Relaxed point defects in ScIn2Tl3Se6 (C2/m)

Each is one defect in a periodic cell, named by the atoms that it adds and removes. Nearby atoms may have rearranged, and its site needn't be the most stable one. Unless it was free, the lattice is the bulk crystal's, which may come from another functional.

Se in place of one Tl atom (In8Sc4Se25Tl11, charge +1), relaxed in r2SCAN+rVV10:
48
Lattice="5.7659 -5.9929 -7.6632 5.7659 5.9929 -7.6632 8.0751 -5.9929 7.665" pbc="T T T"
Tl 10.32 -1.982 -11.553
Se 11.341 0.232 -9.336
Se 11.575 -3.993 -9.242
Se 8.045 -1.958 -9.222
Se 7.968 1.971 -9.153
In 9.213 -4.005 -7.754
In 16.206 -4.003 -7.701
Sc 9.064 0.035 -7.664
Sc 12.8 -5.832 -7.626
In 12.824 -2.14 -7.56
Se 10.445 -1.91 -6.37
Se 10.428 -6.041 -6.318
Se 6.933 -4.043 -6.261
Se 17.343 -5.957 -6.18
Se 10.354 1.941 -6.162
Se 6.838 4.038 -6.156
Se 6.894 -0.026 -6.11
Se 13.855 -4.061 -6.037
Tl 8.134 -2.128 -3.959
Tl 11.496 -7.98 -3.878
Tl 8.071 -5.947 -3.926
Tl 4.579 -0.036 -3.894
Tl 8.072 2.028 -3.855
Tl 15.126 -5.967 -3.783
Tl 11.453 -3.993 -3.809
Tl 15.133 -2.057 -3.776
Tl 11.501 -0.071 -3.845
Se 5.391 -3.865 -3.091
Se 12.669 -10.012 -1.633
Se 12.627 -5.992 -1.59
Se 12.667 -2.003 -1.589
Se 2.256 -0.002 -1.609
Se 9.174 0.015 -1.557
Se 9.181 -7.954 -1.497
Se 5.605 -2.102 -1.495
Se 9.14 -3.999 -1.426
Sc 13.813 0.007 -0.097
In 13.811 -8.027 -0.039
Sc 10.419 -6.006 0.008
In 13.78 -4.01 -0.014
In 3.302 -2.038 0.02
In 10.394 -1.949 0.003
In 7.005 -3.996 0.263
Se 11.56 -8.009 1.492
Se 11.511 -4.02 1.508
Se 8.049 -1.879 1.545
Se 8.112 -6.054 1.581
Tl 9.229 -3.956 3.844

Se in place of one In atom (In7Sc4Se25Tl12, charge +1), relaxed in r2SCAN+rVV10:
48
Lattice="5.7659 -5.9929 -7.6632 5.7659 5.9929 -7.6632 8.0751 -5.9929 7.665" pbc="T T T"
Tl 10.355 -2.026 -11.54
Se 11.499 -4.01 -9.17
Se 11.473 -0.015 -9.184
Se 8.032 -1.962 -9.107
Se 8.073 1.97 -9.127
In 16.153 -3.998 -7.716
In 12.687 -2.001 -7.67
In 9.224 -3.994 -7.625
Sc 9.231 -0.009 -7.614
Se 17.322 -5.988 -6.186
Se 6.848 -3.958 -6.169
Se 13.872 -4.008 -6.173
Se 6.904 -0.08 -6.15
Se 10.389 -5.981 -6.117
Se 10.41 -1.977 -6.08
Se 10.352 1.969 -6.126
Se 6.888 4.031 -6.11
Tl 11.528 -8.015 -3.867
Tl 15.018 -5.994 -3.874
Tl 11.567 0.061 -3.857
Tl 8.049 -5.929 -3.816
Tl 4.589 -3.965 -3.8
Tl 11.565 -4.026 -3.846
Tl 8.084 -2.029 -3.81
Tl 15.022 -2.032 -3.799
Tl 4.592 -0.006 -3.802
Tl 8.038 1.97 -3.829
Se 9.205 -7.969 -1.589
Se 12.724 -1.97 -1.574
Se 9.218 0.01 -1.562
Se 12.76 -9.948 -1.518
Se 12.71 -6.07 -1.526
Se 9.26 -4.024 -1.543
Se 5.782 -1.983 -1.504
Se 2.29 0.004 -1.497
Sc 10.388 -6.003 -0.055
Se 13.843 -7.992 -0.007
In 6.922 -4.022 -0.004
In 13.842 -3.975 -0.005
In 3.462 -1.992 0.015
In 10.386 -1.993 -0.026
Sc 6.922 0.006 -0.007
Sc 13.839 -0.019 -0.014
Se 11.586 -7.963 1.433
Se 8.139 -6.01 1.509
Se 11.54 -4.022 1.455
Se 8.066 -1.982 1.491
Tl 9.265 -3.963 3.795

Sc in place of one Se atom (In8Sc5Se23Tl12, charge +1), loosely relaxed in r2SCAN+rVV10:
48
Lattice="5.7659 -5.9929 -7.6632 5.7659 5.9929 -7.6632 8.0751 -5.9929 7.665" pbc="T T T"
Tl 10.26 -1.963 -11.429
Se 11.772 -3.948 -9.36
Se 11.659 0.004 -9.171
Se 8.17 -2.002 -8.949
Se 8.176 2.03 -8.934
In 16.156 -3.969 -7.636
In 9.74 -3.844 -7.596
In 5.781 -1.977 -7.619
In 12.885 -1.92 -7.584
In 5.786 1.989 -7.618
Sc 9.222 0.014 -7.514
Sc 8.247 -5.978 -6.498
Se 17.171 -5.987 -6.187
Se 13.76 -4.11 -6.198
Se 6.572 -4.104 -6.02
Se 10.639 -1.783 -6.04
Se 6.966 0.003 -5.975
Se 10.649 1.782 -6.032
Se 6.587 4.118 -6.016
Tl 11.255 -4.315 -4.336
Tl 11.393 -7.811 -4.082
Tl 8.186 -2.132 -3.957
Tl 8.19 2.12 -3.972
Tl 4.49 -4.013 -3.752
Tl 11.787 -0.018 -3.777
Tl 15.034 -5.965 -3.667
Tl 15.013 -2.122 -3.671
Tl 4.526 -0.001 -3.701
Tl 8.076 -5.999 -3.395
Se 6.005 -2.035 -1.698
Se 9.333 0.01 -1.69
Se 12.626 -9.86 -1.598
Se 12.628 -2.128 -1.594
Se 9.338 -7.919 -1.485
Se 12.771 -5.989 -1.503
Se 9.342 -4.069 -1.494
Se 2.025 0 -1.447
Sc 7.138 -0.001 -0.35
Sc 13.49 -0.002 -0.218
In 10.387 -2.017 0.02
Sc 10.531 -5.989 0.073
In 7.129 -4.067 0.076
In 4.009 -2.133 0.12
Se 8.007 -1.875 1.462
Se 11.56 -7.989 1.563
Se 8.326 -5.992 1.629
Se 11.562 -3.991 1.564
Tl 9.264 -3.873 3.989

Sc in place of one Se atom (In8Sc5Se23Tl12, charge +3), loosely relaxed in r2SCAN+rVV10:
48
Lattice="5.7659 -5.9929 -7.6632 5.7659 5.9929 -7.6632 8.0751 -5.9929 7.665" pbc="T T T"
Tl 10.379 -1.94 -11.38
Se 7.99 1.707 -9.378
Se 8.065 -1.921 -9.29
Se 11.518 -3.957 -9.213
Se 11.557 0.1 -9.164
Sc 12.822 -5.736 -7.857
Sc 5.861 -5.829 -7.659
In 5.88 -2.007 -7.691
Sc 9.201 -0.17 -7.697
In 16.158 -3.921 -7.595
In 12.572 -1.968 -7.618
In 5.869 1.967 -7.581
In 9.645 -4.712 -7.006
Se 7.528 4.207 -6.384
Se 17.349 -5.955 -6.15
Se 10.288 -2.095 -6.152
Se 6.947 -4.003 -6.083
Se 13.761 -3.967 -6.11
Se 6.975 0.026 -6.117
Se 10.333 1.68 -5.998
Tl 15.012 -1.987 -4.113
Tl 14.885 -6.108 -3.897
Tl 4.642 -3.956 -3.943
Tl 8.031 -1.97 -3.86
Tl 11.611 -0.162 -3.864
Tl 4.617 0.105 -3.92
Tl 8.153 -5.874 -3.653
Tl 11.559 -4.013 -3.719
Tl 8.043 2.121 -3.692
Tl 11.351 -7.888 -3.303
Se 2.221 0.592 -1.7
Se 12.613 -9.932 -1.567
Se 12.609 -5.996 -1.488
Se 12.962 -2.005 -1.456
Se 9.283 0.031 -1.524
Se 9.161 -7.879 -1.361
Se 9.213 -3.839 -1.357
In 2.751 -1.847 -1.209
Se 5.428 -1.819 -1.211
In 10.655 -1.913 -0.119
Sc 10.408 -5.911 0.088
In 6.917 -4.058 0.106
Sc 4.798 -1.816 1.367
Se 11.604 -7.93 1.519
Se 8.109 -5.949 1.607
Se 11.587 -3.894 1.567
Se 7.46 -1.749 1.556
Tl 9.076 -3.696 3.636

Sc in place of one Se atom (In8Sc5Se23Tl12, charge +5), loosely relaxed in r2SCAN+rVV10:
48
Lattice="5.7659 -5.9929 -7.6632 5.7659 5.9929 -7.6632 8.0751 -5.9929 7.665" pbc="T T T"
Tl 10.441 -2.061 -11.514
Se 8.012 -1.719 -9.34
Se 8.045 1.822 -9.306
Se 11.544 -0.07 -9.121
Se 15.021 -2.203 -8.977
Se 11.228 -4.136 -8.79
In 8.59 -4.094 -8.722
In 16.457 -4.09 -7.677
In 5.766 1.989 -7.65
In 12.744 -1.905 -7.554
Sc 9.236 0.081 -7.629
Sc 5.903 5.861 -7.584
Se 7.958 -4.54 -6.22
Sc 10.604 -4.012 -6.215
Se 6.987 3.908 -6.153
Se 17.403 -6.03 -6.065
Se 13.262 -4.251 -6.052
Se 6.946 -0.069 -6.145
Se 10.27 2.108 -6.113
Se 10.437 -1.55 -5.831
Tl 14.827 -2.307 -4.085
Tl 14.868 -5.95 -3.991
Tl 4.644 -0.049 -3.901
Tl 4.717 -4.022 -3.793
Tl 7.926 -2.149 -3.846
Tl 8.037 1.924 -3.791
Tl 11.751 0.26 -3.71
Tl 11.579 -8.094 -3.634
Tl 8.173 -6.23 -3.468
Tl 11.298 -3.801 -3.289
Se 2.074 -0.385 -1.877
Se 12.539 -5.874 -1.574
Se 12.638 -1.983 -1.5
Se 9.375 -0.036 -1.531
Se 9.109 -4.074 -1.367
Se 5.659 -1.928 -1.398
Se 13.044 -9.935 -1.293
In 3.299 -2.221 -0.211
Sc 7.193 -0.171 -0.187
In 13.758 -7.712 -0.073
Sc 10.366 -6.038 0.11
In 6.806 -4.013 0.092
In 10.392 -2.071 0.106
Se 11.56 -8.021 1.605
Se 8.122 -6.015 1.631
Se 11.56 -4.056 1.563
Se 7.987 -1.984 1.553
Tl 9.234 -3.932 3.588

Sc in place of one Se atom (In8Sc5Se23Tl12, charge -1), loosely relaxed in r2SCAN+rVV10:
48
Lattice="5.7659 -5.9929 -7.6632 5.7659 5.9929 -7.6632 8.0751 -5.9929 7.665" pbc="T T T"
Tl 10.319 -2.033 -11.5
Se 11.521 -4.389 -9.182
Se 11.389 -0.002 -9.17
Se 7.999 -1.938 -8.938
Se 8.09 2.092 -8.925
In 16.104 -4.048 -7.797
In 12.886 -1.788 -7.741
In 8.767 -4.21 -7.648
In 5.694 -1.993 -7.515
Sc 9.201 0.074 -7.476
In 5.827 2.031 -7.51
Sc 11.41 -3.877 -6.572
Se 17.161 -6.098 -6.275
Se 13.851 -4.598 -6.159
Se 6.484 -4.172 -6.02
Se 6.871 -0.009 -5.96
Se 10.365 1.969 -5.963
Se 6.714 4.151 -5.986
Se 10.221 -1.754 -5.845
Tl 8.686 -5.9 -4.695
Tl 7.967 -2.271 -3.876
Tl 11.748 0.041 -3.941
Tl 11.62 -7.95 -3.821
Tl 14.886 -2.225 -3.815
Tl 4.453 -0.138 -3.779
Tl 7.989 2.092 -3.785
Tl 4.375 -4.138 -3.749
Tl 15.13 -6.008 -3.549
Tl 11.472 -4.083 -3.417
Se 9.357 -0.118 -1.858
Se 5.785 -2.169 -1.677
Se 1.977 -0.081 -1.716
Se 9.337 -7.952 -1.614
Se 9.231 -4.15 -1.56
Se 12.616 -2.102 -1.554
Se 12.675 -9.929 -1.543
Se 12.721 -5.947 -1.478
Sc 7.224 -0.307 -0.483
Sc 13.69 -0.068 -0.053
Sc 10.42 -6.023 0.001
In 6.79 -4.116 0.042
In 10.316 -2.15 -0.031
In 3.721 -1.622 0.234
Se 7.965 -2.095 1.358
Se 11.405 -8.05 1.513
Se 11.54 -4.057 1.533
Se 8.281 -5.914 1.587
Tl 9.282 -3.826 3.942

Sc in place of one Se atom (In8Sc5Se23Tl12, charge -3), relaxed in r2SCAN+rVV10:
48
Lattice="5.7659 -5.9929 -7.6632 5.7659 5.9929 -7.6632 8.0751 -5.9929 7.665" pbc="T T T"
Tl 10.829 -1.984 -11.776
Se 8.315 -1.655 -9.449
Se 11.609 -4.007 -9.164
Se 11.678 -0.006 -9.171
Se 8.253 2.044 -9.182
In 9.102 -3.97 -7.849
In 15.909 -4.154 -7.685
Sc 9.365 0.034 -7.678
In 12.735 -2.027 -7.555
In 6.161 -1.825 -7.634
In 5.915 2.209 -7.229
Se 10.432 -6.183 -6.177
Se 10.44 2.083 -6.232
Se 6.652 -6.024 -6.086
Se 13.639 -4.119 -6.093
Se 10.524 -1.799 -6.073
Se 7.381 0.059 -5.923
Se 16.99 -6.219 -5.592
Tl 7.718 -3.068 -5.191
Tl 14.921 -2.231 -3.954
Tl 4.998 0.01 -3.951
Tl 11.595 -8.046 -3.879
Tl 11.265 -4.014 -3.94
Tl 11.387 0.106 -3.761
Tl 14.657 -5.934 -3.686
Tl 8.119 2.165 -3.671
Tl 8.346 -5.998 -3.511
Tl 4.645 -4.114 -3.424
Se 2.546 -0.156 -2.033
Se 12.383 -2.119 -1.761
Se 6.061 -2.049 -1.705
Se 9.084 -0.106 -1.597
Se 12.954 -10.368 -1.429
Se 9.33 -7.9 -1.314
Se 9.315 -4.074 -1.301
Se 12.732 -5.917 -1.136
Sc 14.179 -0.554 -0.814
In 3.828 -1.966 -0.302
Sc 6.874 -0.015 -0.027
In 7.032 -4.043 0.087
In 10.364 -1.992 0.104
Sc 10.496 -6.003 0.306
Sc 12.732 -10.236 1.204
Se 8.003 -1.941 1.539
Se 8.129 -6.013 1.72
Se 11.419 -3.977 1.783
Se 11.526 -7.927 1.877
Tl 9.241 -3.786 3.859

Sc in place of one Se atom (In8Sc5Se23Tl12, charge -2, atomic moments summing to 0.6 μB), relaxed in r2SCAN+rVV10:
48
Lattice="5.7659 -5.9929 -7.6632 5.7659 5.9929 -7.6632 8.0751 -5.9929 7.665" pbc="T T T"
Tl 10.71 -1.948 -11.706
Se 8.3 -1.642 -9.437
Se 11.592 -4.001 -9.203
Se 11.692 -0.009 -9.16
Se 8.263 2.064 -9.183
In 9.102 -3.977 -7.844
In 15.895 -4.176 -7.652
Sc 9.368 0.052 -7.665
In 12.732 -2.025 -7.573
In 6.182 -1.794 -7.602
In 5.894 2.213 -7.259
Sc 4.837 -4.236 -6.388
Se 10.453 -6.17 -6.195
Se 10.45 2.104 -6.228
Se 13.647 -4.105 -6.124
Se 10.521 -1.794 -6.068
Se 6.695 -6.086 -6.037
Se 7.366 0.108 -5.913
Se 16.949 -6.098 -5.745
Tl 7.786 -3.035 -5.145
Tl 4.941 -0.028 -3.959
Tl 11.618 -8.045 -3.89
Tl 11.275 -4.045 -3.927
Tl 14.913 -2.244 -3.941
Tl 11.429 0.124 -3.816
Tl 14.665 -5.92 -3.674
Tl 8.126 2.185 -3.685
Tl 8.371 -6.065 -3.506
Tl 4.663 -4.104 -3.384
Se 2.483 -0.143 -2.013
Se 12.358 -2.115 -1.806
Se 6.07 -2.041 -1.719
Se 9.125 -0.066 -1.607
Se 12.849 -10.389 -1.313
Se 9.379 -7.954 -1.296
Se 9.306 -4.102 -1.327
Se 12.744 -5.911 -1.133
Sc 14.145 -0.624 -0.76
In 3.835 -1.952 -0.306
Sc 6.873 -0.005 -0.068
In 7.035 -4.037 0.096
In 10.359 -2.022 0.062
Sc 10.501 -5.998 0.292
Se 8.031 -1.924 1.511
Se 8.142 -6.022 1.7
Se 11.482 -8.03 1.804
Se 11.403 -3.964 1.796
Tl 9.182 -3.817 3.875

Sc in place of one Tl atom (In8Sc5Se24Tl11, charge +2), relaxed in r2SCAN+rVV10:
48
Lattice="5.7659 -5.9929 -7.6632 5.7659 5.9929 -7.6632 8.0751 -5.9929 7.665" pbc="T T T"
Tl 10.38 -1.746 -11.508
Se 11.328 -4.157 -9.763
Se 8.078 -1.852 -9.062
Se 8.078 1.847 -9.059
Se 11.665 0.002 -9.006
In 15.972 -4.155 -7.904
In 9.167 -4.024 -7.903
In 5.769 -2.015 -7.489
Sc 9.323 -0.005 -7.488
In 5.766 2.017 -7.487
In 12.849 -1.844 -7.428
Se 10.32 -5.996 -6.476
Se 13.664 -4.156 -6.417
Se 17.16 -5.997 -6.342
Se 6.889 -4.119 -6.246
Se 10.438 -2.107 -6.184
Se 10.436 2.102 -6.185
Se 6.887 4.12 -6.243
Se 7.001 0.003 -5.702
Sc 4.832 0.003 -4.023
Tl 11.535 -7.871 -3.859
Tl 8.155 -5.991 -3.872
Tl 14.942 -5.994 -3.873
Tl 11.544 -4.118 -3.857
Tl 8.158 -2.337 -3.856
Tl 11.517 -0.003 -3.852
Tl 8.162 2.338 -3.854
Tl 4.607 -4.25 -3.838
Tl 14.951 -2.302 -3.784
Se 5.562 -1.833 -2.105
Se 2.166 -0.003 -1.881
Se 9.054 0 -1.883
Se 12.613 -9.898 -1.517
Se 12.615 -2.087 -1.517
Se 9.384 -7.836 -1.262
Se 9.385 -4.154 -1.266
Se 12.745 -5.993 -1.217
Sc 6.73 -0.001 -0.448
In 3.399 -1.973 -0.238
In 10.206 -1.841 -0.247
Sc 13.798 0.003 -0.208
In 7.088 -4.154 0.242
Sc 10.548 -5.994 0.4
Se 7.9 -1.838 1.246
Se 8.239 -5.999 1.87
Se 11.722 -7.851 2.022
Se 11.717 -4.134 2.022
Tl 9.184 -3.702 3.881

Tl in place of one Se atom (In8Sc4Se23Tl13, charge +1), relaxed in r2SCAN+rVV10:
48
Lattice="5.7659 -5.9929 -7.6632 5.7659 5.9929 -7.6632 8.0751 -5.9929 7.665" pbc="T T T"
Tl 10.344 -2.049 -11.533
Se 7.942 -1.777 -9.305
Se 11.504 0.007 -9.186
Se 11.476 -4.156 -9.12
Se 8.095 2.009 -9.093
In 9.01 -3.783 -8.044
In 12.644 -2.018 -7.691
Sc 5.8 -6.015 -7.599
In 16.164 -3.989 -7.61
Sc 9.21 0.03 -7.602
In 5.787 2.023 -7.51
Se 10.32 -2.096 -6.276
Se 13.751 -4.08 -6.249
Se 6.999 -4.027 -6.185
Se 17.307 -5.975 -6.077
Se 6.939 -0.033 -6.084
Se 10.439 1.853 -6.023
Se 6.883 4.093 -5.999
Tl 10.304 -5.978 -5.794
Tl 11.613 -0.215 -4.044
Tl 14.922 -5.832 -3.892
Tl 8.085 2.03 -3.899
Tl 4.616 -3.945 -3.798
Tl 8.128 -2.088 -3.843
Tl 14.94 -2.052 -3.807
Tl 4.587 -0.053 -3.795
Tl 11.571 -3.778 -3.703
Tl 11.568 -8.062 -3.555
Tl 7.979 -5.963 -3.529
Se 9.419 -0.002 -1.667
Se 5.935 -1.985 -1.593
Se 2.191 0.045 -1.618
Se 12.659 -10.015 -1.493
Se 9.222 -7.979 -1.508
Se 12.653 -5.957 -1.504
Se 9.281 -3.993 -1.457
Se 12.753 -2.011 -1.354
Sc 7.271 -0.056 -0.314
In 13.789 -7.98 0.007
Sc 10.406 -5.998 0.006
In 6.932 -3.995 0.039
In 3.522 -2.024 -0.004
In 10.427 -2.005 0.096
Se 11.507 -7.984 1.549
Se 8.116 -6.029 1.493
Se 7.998 -1.876 1.506
Se 11.485 -4.057 1.599
Tl 9.128 -3.988 3.797

Tl in place of one Se atom (In8Sc4Se23Tl13, charge +3), loosely relaxed in r2SCAN+rVV10:
48
Lattice="5.7659 -5.9929 -7.6632 5.7659 5.9929 -7.6632 8.0751 -5.9929 7.665" pbc="T T T"
Tl 10.422 -2.064 -11.514
Se 7.999 -1.809 -9.319
Se 8.004 1.823 -9.307
Se 11.548 -0.002 -9.19
Se 11.483 -4.131 -9.024
In 9.028 -3.738 -7.978
In 16.186 -3.987 -7.604
In 5.753 -1.986 -7.62
In 12.642 -2.007 -7.628
Sc 9.22 0.004 -7.636
In 5.756 1.984 -7.613
Se 6.995 -4.068 -6.21
Se 13.759 -4.071 -6.159
Se 10.305 -2.057 -6.159
Se 6.99 4.069 -6.201
Se 17.361 -5.994 -6.113
Se 6.966 -0.006 -6.13
Se 10.308 2.049 -6.147
Tl 10.48 -5.935 -5.964
Tl 14.908 -5.985 -3.997
Tl 11.586 -0.005 -4
Tl 8.037 -2.057 -3.852
Tl 14.978 -1.997 -3.891
Tl 4.647 -0.003 -3.851
Tl 4.664 -3.935 -3.845
Tl 8.037 2.045 -3.85
Tl 11.532 -8.03 -3.528
Tl 8.065 -6.003 -3.543
Tl 11.54 -3.94 -3.507
Se 9.402 -0.004 -1.662
Se 12.695 -9.97 -1.533
Se 9.22 -8.001 -1.468
Se 12.636 -5.989 -1.493
Se 9.217 -3.995 -1.467
Se 12.698 -2.017 -1.526
Se 2.32 -0.003 -1.549
Se 5.716 -1.869 -1.357
In 3.273 -2.245 -0.287
Sc 7.311 -0.007 -0.231
Sc 10.373 -5.997 0.029
In 6.876 -3.99 0.041
In 10.418 -2.014 0.062
Se 8.085 -5.996 1.51
Se 8.001 -1.926 1.509
Se 11.528 -7.983 1.556
Se 11.526 -4.012 1.556
Tl 9.207 -3.996 3.772
Sc 8.067 -5.993 7.617

Tl in place of one Se atom (In8Sc4Se23Tl13, charge -1), relaxed in r2SCAN+rVV10:
48
Lattice="5.7659 -5.9929 -7.6632 5.7659 5.9929 -7.6632 8.0751 -5.9929 7.665" pbc="T T T"
Sc 11.535 -0.002 -15.215
Tl 10.305 -2.052 -11.503
Se 11.706 -4.035 -9.378
Se 11.488 0.001 -9.25
Se 8.042 -1.973 -9.104
Se 8.04 1.973 -9.105
In 9.227 -4.046 -7.748
In 12.686 -1.998 -7.708
In 16.16 -3.975 -7.609
In 5.752 -2.02 -7.567
Sc 9.214 -0.002 -7.595
In 5.748 2.019 -7.57
Se 13.733 -4.134 -6.279
Se 10.453 -1.903 -6.178
Se 10.448 1.905 -6.191
Se 17.242 -5.991 -6.091
Se 6.808 -4.064 -6.005
Se 6.921 -0.001 -6.047
Se 6.817 4.051 -6.011
Tl 10.304 -5.985 -5.821
Tl 11.685 0.004 -4.062
Tl 8.168 -2.071 -3.914
Tl 8.169 2.056 -3.907
Tl 14.946 -6 -3.784
Tl 4.528 -3.942 -3.842
Tl 14.88 -2.078 -3.778
Tl 11.535 -8.188 -3.741
Tl 11.569 -3.807 -3.739
Tl 4.505 0.005 -3.737
Tl 7.964 -5.995 -3.627
Se 5.941 -1.952 -1.725
Se 2.031 0.003 -1.716
Se 9.453 -0.004 -1.729
Se 9.271 -7.971 -1.517
Se 12.679 -5.991 -1.503
Se 9.273 -4.019 -1.521
Se 12.693 -9.996 -1.382
Se 12.691 -1.982 -1.382
Sc 7.258 -0.001 -0.467
In 6.92 -3.993 -0.052
In 3.463 -1.942 -0.084
Sc 10.42 -5.994 -0.021
In 10.389 -2.014 0.054
Se 7.962 -1.863 1.382
Se 8.147 -5.992 1.458
Se 11.471 -7.936 1.569
Se 11.46 -4.045 1.567
Tl 9.121 -3.909 3.879

Tl in place of one Se atom (In8Sc4Se23Tl13, charge +2, atomic moments summing to 0.6 μB), loosely relaxed in r2SCAN+rVV10:
48
Lattice="5.7659 -5.9929 -7.6632 5.7659 5.9929 -7.6632 8.0751 -5.9929 7.665" pbc="T T T"
Tl 10.388 -2.051 -11.517
Se 7.974 -1.792 -9.31
Se 11.535 0.004 -9.179
Se 8.063 1.932 -9.18
Se 11.483 -4.141 -9.074
In 9.024 -3.765 -8.02
In 12.643 -2.015 -7.652
Sc 5.787 -6 -7.647
In 16.171 -3.989 -7.609
Sc 9.218 0.007 -7.609
In 5.773 2.004 -7.561
Se 13.757 -4.064 -6.193
Se 7.005 -4.046 -6.193
Se 10.312 -2.09 -6.214
Se 17.338 -5.977 -6.091
Se 6.957 -0.017 -6.101
Se 10.381 1.948 -6.079
Se 6.937 4.084 -6.089
Tl 10.317 -5.999 -5.887
Tl 11.595 -0.12 -4.011
Tl 14.918 -5.902 -3.941
Tl 14.962 -2.031 -3.851
Tl 8.06 2.038 -3.858
Tl 4.644 -3.939 -3.819
Tl 8.07 -2.073 -3.833
Tl 4.623 -0.033 -3.83
Tl 11.551 -3.874 -3.591
Tl 11.554 -8.04 -3.549
Tl 8.025 -5.98 -3.524
Se 9.402 -0.003 -1.653
Se 2.256 0.022 -1.583
Se 12.679 -9.994 -1.509
Se 9.221 -7.986 -1.481
Se 12.648 -5.972 -1.491
Se 9.252 -3.987 -1.451
Se 5.827 -1.927 -1.456
Se 12.73 -2.009 -1.427
Sc 7.286 -0.022 -0.249
In 3.393 -2.118 -0.124
In 13.814 -7.978 0.028
Sc 10.39 -5.995 0.025
In 6.912 -3.988 0.053
In 10.428 -2.007 0.092
Se 8.104 -6.012 1.514
Se 8.009 -1.897 1.524
Se 11.52 -7.984 1.554
Se 11.513 -4.037 1.589
Tl 9.17 -3.992 3.79

Tl in place of one In atom (In7Sc4Se24Tl13, charge -2), relaxed in r2SCAN+rVV10:
48
Lattice="5.7659 -5.9929 -7.6632 5.7659 5.9929 -7.6632 8.0751 -5.9929 7.665" pbc="T T T"
Tl 10.515 -2.011 -11.474
Se 8.319 -1.942 -9.367
Se 8.109 1.977 -9.271
Se 11.597 -4.037 -9.2
Se 11.569 0.045 -9.222
Sc 9.243 0.019 -7.76
In 9.233 -4.013 -7.732
Tl 5.773 -2.012 -7.668
In 12.688 -1.97 -7.666
In 5.768 1.945 -7.668
In 16.14 -4.014 -7.603
Se 10.335 -1.984 -6.251
Se 10.435 -6.015 -6.152
Se 10.425 1.975 -6.187
Se 6.947 3.988 -6.246
Se 17.318 -5.992 -6.08
Se 7.049 -4.267 -6.055
Se 13.776 -4.038 -6.139
Se 7.143 0.194 -6.053
Tl 4.652 -3.934 -3.919
Tl 8.049 -2.045 -3.938
Tl 14.869 -2.008 -3.864
Tl 4.684 -0.001 -3.933
Tl 8.16 -6.097 -3.84
Tl 11.453 -3.893 -3.833
Tl 11.458 -0.106 -3.834
Tl 8.164 2.1 -3.845
Tl 11.552 -8.039 -3.74
Tl 14.923 -5.998 -3.739
Se 12.557 -10.253 -1.619
Se 12.473 -5.799 -1.623
Se 2.29 0.001 -1.602
Se 9.188 -4.016 -1.494
Se 5.76 -1.947 -1.539
Se 9.175 -0.018 -1.531
Se 9.276 -7.98 -1.421
Se 12.664 -2.006 -1.43
Sc 13.841 -11.97 -0.008
In 6.926 -3.949 -0.007
In 3.468 -2.007 -0.03
In 10.374 -2.004 0.015
Sc 6.924 -0.009 -0.009
Sc 10.372 -5.974 0.081
Se 8.049 -5.945 1.546
Se 8.086 -1.945 1.527
Se 11.5 -4.016 1.592
Se 11.3 -7.938 1.688
Tl 9.19 -3.933 3.917

In in place of one Se atom (In9Sc4Se23Tl12, charge +1), relaxed in r2SCAN+rVV10:
48
Lattice="5.7659 -5.9929 -7.6632 5.7659 5.9929 -7.6632 8.0751 -5.9929 7.665" pbc="T T T"
Tl 10.327 -2.065 -11.504
Se 11.571 0.002 -9.27
Se 11.618 -4.062 -9.206
Se 8.015 -1.932 -9.168
Se 8.039 1.974 -9.131
Sc 5.802 -5.994 -7.654
In 9.22 -3.776 -7.718
In 12.7 -1.994 -7.681
In 16.167 -3.99 -7.611
In 5.72 -2.001 -7.603
Sc 9.191 0.006 -7.623
In 5.733 2.009 -7.565
Se 13.772 -4.075 -6.189
Se 10.43 -1.855 -6.159
Se 17.305 -5.99 -6.143
Se 6.803 -4.036 -6.087
Se 6.936 -0.005 -6.088
Se 10.45 1.815 -6.111
Se 6.803 4.057 -6.054
In 9.921 -5.977 -6.048
Tl 14.985 -5.965 -3.909
Tl 8.102 -2.081 -3.861
Tl 11.711 -0.035 -3.886
Tl 8.095 2.064 -3.872
Tl 4.565 -3.929 -3.833
Tl 14.979 -1.978 -3.765
Tl 4.584 -0.014 -3.782
Tl 11.521 -7.977 -3.689
Tl 11.521 -3.968 -3.71
Tl 8.007 -5.989 -3.566
Se 9.371 -0.003 -1.673
Se 12.673 -9.958 -1.515
Se 9.26 -7.975 -1.51
Se 12.681 -5.984 -1.52
Se 9.267 -4.01 -1.498
Se 5.881 -1.951 -1.545
Se 12.696 -2.039 -1.485
Se 2.3 0.015 -1.471
Sc 7.231 -0.007 -0.284
Sc 10.416 -5.994 0.003
In 6.947 -4.007 0.006
In 3.503 -2.212 0.017
In 10.405 -2.003 0.059
Se 8.143 -6.006 1.485
Se 8.013 -1.912 1.488
Se 11.484 -7.958 1.551
Se 11.479 -4.036 1.561
Tl 9.201 -4.017 3.885

In in place of one Se atom (In9Sc4Se23Tl12, charge +3), loosely relaxed in r2SCAN+rVV10:
48
Lattice="5.7659 -5.9929 -7.6632 5.7659 5.9929 -7.6632 8.0751 -5.9929 7.665" pbc="T T T"
Tl 10.422 -2.063 -11.514
Se 8.006 -1.819 -9.306
Se 8.011 1.836 -9.295
Se 11.551 -0.004 -9.19
Se 11.486 -4.128 -9.032
In 9.04 -3.753 -7.958
In 16.185 -3.987 -7.611
In 5.753 -1.988 -7.622
In 12.645 -2.006 -7.627
Sc 9.221 0.005 -7.635
In 5.758 1.986 -7.617
Se 6.985 -4.072 -6.209
Se 13.758 -4.069 -6.155
Se 10.309 -2.055 -6.152
Se 6.978 4.072 -6.201
Se 17.358 -5.995 -6.122
Se 6.966 -0.007 -6.13
Se 10.312 2.047 -6.139
In 10.47 -5.918 -5.939
Tl 14.92 -5.985 -3.991
Tl 11.583 -0.005 -3.993
Tl 8.036 -2.057 -3.852
Tl 14.983 -1.998 -3.888
Tl 4.645 -0.002 -3.857
Tl 8.034 2.045 -3.85
Tl 4.66 -3.938 -3.844
Tl 11.523 -8.009 -3.551
Tl 8.077 -6.003 -3.56
Tl 11.53 -3.967 -3.524
Se 9.386 -0.003 -1.653
Se 12.693 -9.965 -1.546
Se 9.22 -7.999 -1.471
Se 12.641 -5.989 -1.497
Se 9.217 -3.999 -1.47
Se 12.695 -2.024 -1.541
Se 2.322 -0.003 -1.55
Se 5.72 -1.875 -1.367
In 3.285 -2.228 -0.264
Sc 7.29 -0.008 -0.216
Sc 13.827 0 -0.057
Sc 10.377 -5.997 0.028
In 6.878 -3.992 0.042
In 10.417 -2.014 0.054
Se 8.089 -5.996 1.512
Se 8.002 -1.929 1.512
Se 11.528 -7.985 1.554
Se 11.527 -4.01 1.551
Tl 9.212 -3.995 3.774
